Relaxed surfaces of SbAu2Ag3 (P-62m)

Miller indices refer to the conventional cell with roughly a = 5.2 Å, c = 4.8 Å. A slab's termination, or an adsorbate's site, needn't be the most stable one. Unless it was free, the lattice is the bulk crystal's, which may come from another functional.

A (10-10) slab (24 Ag, 16 Au and 8 Sb atoms), relaxed in r2SCAN+rVV10:
48
Lattice="4.7142 0 0 0 10.3642 0 0 0 32.3513" pbc="T T F"
Sb 0 0.166 7.496
Ag 2.357 1.711 7.56
Au 0 2.758 8.692
Ag 2.357 4.281 8.709
Au 0 8.038 8.779
Ag 2.357 9.588 8.909
Au 0 5.384 9.571
Ag 2.357 6.924 9.971
Au 0 0.172 10.379
Ag 2.357 1.815 10.387
Ag 2.357 4.5 11.551
Sb 0 7.637 11.672
Ag 2.357 9.422 11.754
Sb 0 2.761 11.896
Au 0 5.214 13.104
Au 0 10.195 13.202
Ag 2.357 1.52 13.265
Ag 2.357 6.828 13.256
Ag 2.357 4.182 14.553
Au 0 2.447 14.685
Au 0 7.631 14.736
Ag 2.357 9.33 14.702
Ag 2.357 1.636 16.155
Sb 0 5.03 16.186
Ag 2.357 6.818 16.196
Sb 0 10.213 16.165
Au 0 2.449 17.615
Ag 2.357 4.148 17.649
Au 0 7.629 17.667
Ag 2.357 9.364 17.798
Ag 2.357 1.646 19.095
Au 0 5.013 19.149
Ag 2.357 6.702 19.086
Au 0 0.032 19.247
Sb 0 7.943 20.455
Ag 2.357 4.24 20.597
Sb 0 2.455 20.679
Ag 2.357 9.682 20.8
Au 0 5.354 21.972
Ag 2.357 6.997 21.965
Ag 2.357 1.742 22.38
Au 0 0.202 22.78
Ag 2.357 4.406 23.442
Au 0 2.856 23.572
Ag 2.357 9.463 23.642
Au 0 7.94 23.659
Ag 2.357 6.893 24.791
Sb 0 5.348 24.856

A (10-10) slab (12 Ag, 8 Au and 4 Sb atoms), relaxed in r2SCAN+rVV10 with the first 12 atoms held:
24
Lattice="4.7142 0 0 0 5.1821 0 0 0 30.8553" pbc="T T F"
Au 0 2.591 11.688
Ag 2.357 4.292 11.734
Ag 2.357 1.701 13.137
Au 0 0 13.184
Sb 0 2.591 14.68
Ag 2.357 4.372 14.68
Au 0 0 16.176
Ag 2.357 1.701 16.222
Ag 2.357 4.292 17.625
Au 0 2.591 17.672
Sb 0 0 19.168
Ag 2.357 1.781 19.168
Ag 2.357 1.819 7.33
Au 0 0.333 7.435
Au 0 2.888 8.397
Ag 2.357 4.411 8.612
Ag 2.357 1.859 10.17
Sb 0 0.006 10.306
Ag 2.357 4.314 20.617
Au 0 2.579 20.685
Ag 2.357 1.675 22.089
Au 0 0.101 22.345
Ag 2.357 4.245 23.427
Sb 0 2.742 23.533

A (10-11) slab (30 Ag, 20 Au and 10 Sb atoms), relaxed in r2SCAN+rVV10 with the first 30 atoms held:
60
Lattice="5.1821 0 0 0 13.0175 0 0 0 30.6522" pbc="T T F"
Ag 0.891 0.644 11.568
Ag 3.482 7.152 11.568
Sb 0 3.414 12.076
Sb 2.591 9.923 12.076
Ag 0.891 6.185 12.584
Ag 3.482 12.694 12.584
Au 2.591 2.383 13.159
Au 0 8.892 13.159
Ag 3.401 5.122 13.701
Ag 0.81 11.63 13.701
Au 0 1.351 14.243
Au 2.591 7.86 14.243
Ag 0.891 4.058 14.818
Ag 3.482 10.567 14.818
Sb 2.591 0.32 15.326
Sb 0 6.829 15.326
Ag 3.482 3.091 15.834
Ag 0.891 9.6 15.834
Au 2.591 5.797 16.41
Au 0 12.306 16.41
Ag 0.81 2.027 16.951
Ag 3.401 8.536 16.951
Au 0 4.766 17.493
Au 2.591 11.275 17.493
Ag 3.482 0.964 18.069
Ag 0.891 7.472 18.069
Sb 2.591 3.734 18.577
Sb 0 10.243 18.577
Ag 3.482 6.505 19.085
Ag 0.891 13.014 19.085
Sb 1.817 0.626 7.697
Au 4.357 1.548 7.835
Sb 4.98 7.186 7.805
Ag 1.141 9.704 8.325
Ag 3.494 4.069 8.423
Ag 4.762 11.956 8.575
Au 2.507 6.714 8.806
Ag 3.684 9.295 9.324
Ag 1.076 2.801 9.361
Au 2.299 11.908 9.785
Au 0.225 5.455 9.902
Ag 3.414 1.578 10.471
Ag 0.852 8.172 10.584
Au 2.692 4.494 11.041
Au 5.144 10.964 11.104
Au 5.144 2.693 19.549
Au 2.692 9.163 19.611
Ag 0.852 5.486 20.068
Ag 3.414 12.079 20.181
Au 0.225 8.203 20.75
Au 2.299 1.75 20.867
Ag 3.684 4.362 21.328
Ag 1.076 10.856 21.292
Au 2.507 6.943 21.846
Ag 4.762 1.702 22.077
Ag 3.494 9.589 22.229
Ag 1.141 3.953 22.327
Sb 4.98 6.472 22.847
Au 4.357 12.109 22.817
Sb 1.817 0.014 22.955

A (30-31) slab (48 Ag, 32 Au and 16 Sb atoms), relaxed in r2SCAN+rVV10:
96
Lattice="5.1821 0 0 0 29.6751 0 0 0 25.807" pbc="T T F"
Ag 0.562 22.225 7.445
Ag 3.27 7.403 7.554
Ag 3.383 26.983 7.555
Au 1.967 24.553 7.827
Sb 4.732 19.606 8.049
Sb 2.312 4.741 8.144
Au 4.617 9.749 8.103
Sb 2.092 14.686 8.074
Sb 4.782 29.491 8.096
Ag 3.239 12.113 8.499
Ag 3.166 21.966 8.532
Au 4.576 24.499 8.635
Ag 0.701 7.062 8.652
Ag 0.75 17.068 8.686
Ag 0.796 26.898 8.714
Ag 3.445 2.181 8.824
Au 2.055 9.616 8.807
Au 4.782 14.474 9.029
Au 2.29 29.281 9.113
Au 2.324 19.376 9.317
Au 5.085 4.455 9.45
Ag 0.629 11.88 9.802
Ag 3.296 16.728 10.002
Ag 0.809 1.832 10.167
Ag 3.391 6.705 10.231
Ag 0.668 21.688 10.152
Ag 3.334 26.621 10.262
Au 2.543 13.901 10.716
Au 5.127 18.88 10.74
Sb 2.687 23.815 10.682
Sb 0.129 8.936 10.75
Au 0.024 28.741 10.793
Au 2.627 3.996 10.86
Ag 3.272 11.079 11.217
Ag 0.73 16.059 11.374
Ag 0.704 25.874 11.438
Ag 3.382 1.21 11.517
Ag 3.325 21.026 11.485
Ag 0.843 6.158 11.64
Au 2.468 8.501 12.185
Sb 4.988 13.391 12.222
Au 2.464 18.402 12.192
Au 5.09 3.552 12.315
Au 4.889 23.32 12.278
Sb 2.38 28.271 12.388
Ag 0.86 10.774 12.824
Ag 3.287 15.728 12.832
Ag 0.781 20.692 12.828
Ag 0.696 0.888 12.975
Ag 3.451 5.843 12.983
Ag 3.372 25.599 12.979
Sb 4.971 18.021 13.419
Au 2.499 13.064 13.492
Au 2.298 22.971 13.529
Sb 2.397 3.225 13.585
Au 5.059 8.115 13.622
Au 5.055 27.889 13.615
Ag 3.434 10.459 14.167
Ag 0.791 15.406 14.29
Ag 0.734 25.265 14.321
Ag 3.322 0.557 14.433
Ag 3.295 20.417 14.369
Ag 0.681 5.537 14.59
Au 0.036 12.62 14.947
Au 2.615 17.55 15.013
Au 5.134 2.715 15.091
Sb 2.72 7.68 15.057
Sb 0.096 22.477 15.125
Au 2.536 27.412 15.067
Ag 0.743 19.67 15.545
Ag 0.8 9.911 15.576
Ag 3.4 14.784 15.64
Ag 3.259 24.603 15.655
Ag 0.705 29.563 15.805
Ag 3.22 4.737 16.004
Au 2.494 12.162 16.357
Au 4.915 26.915 16.49
Au 4.881 17.01 16.694
Au 2.191 2.142 16.778
Au 4.646 7 16.999
Ag 0.854 14.435 16.983
Ag 3.387 19.393 17.093
Ag 3.341 29.223 17.121
Ag 3.292 9.554 17.155
Au 1.985 21.792 17.172
Ag 0.648 4.503 17.308
Ag 0.575 24.325 17.275
Sb 4.683 1.931 17.733
Au 2.026 6.867 17.704
Sb 4.903 11.875 17.663
Sb 2.191 16.8 17.711
Sb 2.141 26.686 17.758
Au 4.558 21.738 17.98
Ag 0.678 9.213 18.253
Ag 0.792 19.308 18.252
Ag 3.153 24.067 18.362

A (11-20) slab (15 Ag, 10 Au and 5 Sb atoms), relaxed in r2SCAN+rVV10 with the first 12 atoms held:
30
Lattice="4.7142 0 0 0 8.9756 0 0 0 25.6547" pbc="T T F"
Ag 2.357 0 10.601
Ag 2.357 2.945 10.682
Ag 2.357 6.03 10.682
Sb 0 0 12.382
Au 0 2.992 12.382
Au 0 5.984 12.382
Ag 2.357 4.488 13.192
Ag 2.357 1.542 13.273
Ag 2.357 7.433 13.273
Au 0 1.496 14.973
Sb 0 4.488 14.973
Au 0 7.48 14.973
Sb 0 0 7.286
Au 0 3.054 7.379
Au 0 5.922 7.379
Ag 2.357 4.488 7.851
Ag 2.357 1.529 8.055
Ag 2.357 7.447 8.055
Au 0 1.466 9.799
Au 0 7.51 9.799
Sb 0 4.488 9.921
Ag 2.357 0 15.709
Ag 2.357 2.962 15.781
Ag 2.357 6.014 15.781
Au 0 3.028 17.643
Au 0 5.948 17.643
Sb 0 0 17.682
Ag 2.357 1.557 18.219
Ag 2.357 4.488 18.217
Ag 2.357 7.419 18.219
